Relaxed structures from a DFT study of Ti on In's site next to interstitial O in In2O3 (Ia-3); on the In site with 6 O at a mean 2.19 Å

They can include metastable forms, forms that only their symmetry keeps from distorting, and reference structures, such as a clean host or a free molecule. Many lattices were held, and may come from another functional. Learned potentials proposed many of the starting structures, and made any amorphous part.

A supercell with the defect (63 In, 97 O and 1 Ti atoms, net moment 1 μB), relaxed in HSE06:
161
Lattice="0 -10.157 -10.157 0 -10.157 10.157 -10.157 0 10.157" pbc="T T T"
In -2.213 -10.157 -7.599
O -0.967 -11.581 -6.42
O -1.421 -8.818 -6.04
In -2.54 -12.356 -5.07
O -1.412 -13.89 -4.109
O -3.673 -8.821 -4.103
O -4.115 -11.588 -3.72
O -1.349 -11.125 -3.653
O -0.984 -6.504 -3.744
In -2.186 -5.069 -2.552
In -2.176 -15.234 -2.544
In -2.887 -10.157 -2.532
In 0 -17.773 -2.195
In -5.075 -12.704 -2.176
O -3.683 -14.267 -1.418
O -6.498 -11.13 -1.385
O -1.347 -9.168 -1.424
O -0.97 -3.585 -1.439
O -0.945 -13.804 -1.343
O -4.111 -8.735 -1.34
O -1.417 -16.565 -0.968
O -3.68 -11.498 -0.963
O -1.404 -6.387 -0.974
In -0.042 -20.251 0.043
In -5.018 -15.28 0.013
In -2.529 -13.043 0
In -5.092 -10.148 -0.001
In -2.53 -7.947 -0.002
In -5.067 -5.075 -0.001
In -2.528 -2.864 -0.015
In -7.531 -12.448 0.053
O -3.637 -16.59 0.994
O -1.421 -11.496 0.959
O -6.499 -8.814 0.977
O -3.648 -6.418 0.97
O -1.427 -1.331 0.996
O -8.794 -11.152 1.321
O -0.971 -8.736 1.343
O -4.094 -3.654 1.347
O -0.999 -18.869 1.362
O -1.33 -14.268 1.422
O -4.078 -13.821 1.373
O -6.018 -11.581 1.369
O -3.733 -9.183 1.419
O -6.412 -6.051 1.416
O -1.332 -4.095 1.377
In -5.072 -7.619 2.199
In -7.27 -10.168 2.529
In -2.196 -10.16 2.539
In -2.874 -5.072 2.534
In -2.87 -15.231 2.551
In -5.051 -12.703 2.91
In -10.149 -7.623 2.885
In -5.081 -2.547 2.888
O -8.815 -9.212 3.637
O -1.34 -6.044 3.649
O -4.104 -16.662 3.744
O -1.345 -16.217 3.655
O -6.406 -14.27 3.668
O -0.972 -11.583 3.723
O -3.722 -11.134 3.673
O -6.048 -8.74 3.736
O -4.105 -6.497 3.735
O -6.421 -4.116 3.662
O -3.744 -0.977 3.675
O -9.182 -13.811 3.751
O -3.622 -13.904 4.15
O -6.496 -11.503 4.111
O -1.421 -8.82 4.115
O -8.73 -6.439 4.09
O -3.66 -3.739 4.116
In -0.012 -15.253 5.041
In -2.548 -17.444 5.085
In -10.153 -15.234 5.079
In -5.075 -15.246 5.089
In -7.611 -13.041 5.084
In -2.508 -12.362 5.104
In -10.153 -10.162 5.082
In -5.069 -10.157 5.084
In -0.019 -10.192 5.095
In -7.609 -7.959 5.078
In -2.54 -7.274 5.078
In -5.089 -5.085 5.093
In -7.637 -2.901 5.064
In -5.095 -0.017 5.094
O -6.5 -16.595 6.052
O -1.304 -13.839 6.106
O -8.733 -11.498 6.051
O -3.645 -8.82 6.059
O -6.517 -6.404 6.067
O -6.042 -13.82 6.427
O -4.098 -11.58 6.428
O -9.185 -8.729 6.412
O -0.963 -6.501 6.416
O -8.895 -4.131 6.436
O -6.084 -3.648 6.44
O -6.444 -19.37 6.513
O -3.732 -16.205 6.506
O -8.805 -14.266 6.504
O -1.307 -11.23 6.537
O -6.42 -9.185 6.496
O -3.734 -6.049 6.501
In -5.088 -17.783 7.275
In -10.148 -12.692 7.274
In -5.088 -7.612 7.28
In -7.266 -15.236 7.621
In -2.852 -10.177 7.618
In -7.96 -10.148 7.616
In -7.299 -5.003 7.659
In -5.073 -12.693 7.964
In -10.151 -7.603 7.956
O -8.63 -2.869 8.456
O -8.806 -16.213 8.729
O -3.719 -14.261 8.737
O -6.422 -11.127 8.734
O -1.377 -9.133 8.738
O -8.807 -6.031 8.733
O -6.042 -16.656 8.815
O -9.183 -11.562 8.81
O -4.123 -8.741 8.815
O -6.056 -6.503 8.821
O -8.741 -18.973 9.2
O -6.487 -13.891 9.187
O -3.657 -11.493 9.191
O -8.738 -8.798 9.179
O -6.338 -3.774 9.26
In -10.147 -15.235 10.15
In -2.56 -7.952 10.145
In -10.119 -5.031 10.126
In -7.613 -17.433 10.153
In -7.613 -12.348 10.151
In -5.085 -10.154 10.158
In -10.155 -10.148 10.152
In -7.61 -7.27 10.163
O -8.723 -13.894 11.109
O -6.508 -8.824 11.136
O -8.71 -3.763 11.197
O -9.181 -16.663 11.493
O -6.049 -11.584 11.506
O -9.183 -6.504 11.496
O -8.814 -11.126 11.57
O -3.744 -9.19 11.586
O -6.404 -6.07 11.601
In -10.153 -12.695 12.336
In -5.081 -7.633 12.371
In -10.149 -2.54 12.353
In -7.956 -15.24 12.68
In -7.279 -10.164 12.699
In -7.948 -5.106 12.72
In -10.154 -7.625 13.04
O -8.821 -9.207 13.829
O -9.184 -13.83 13.854
O -6.054 -8.749 13.906
O -6.517 -11.509 14.274
O -8.737 -6.435 14.274
In -7.627 -7.981 15.244
O -8.816 -11.599 16.223
O -9.201 -8.761 16.578
Ti -10.065 -12.785 17.467
In -8.008 -10.183 17.767
O -9.708 -11.295 18.675
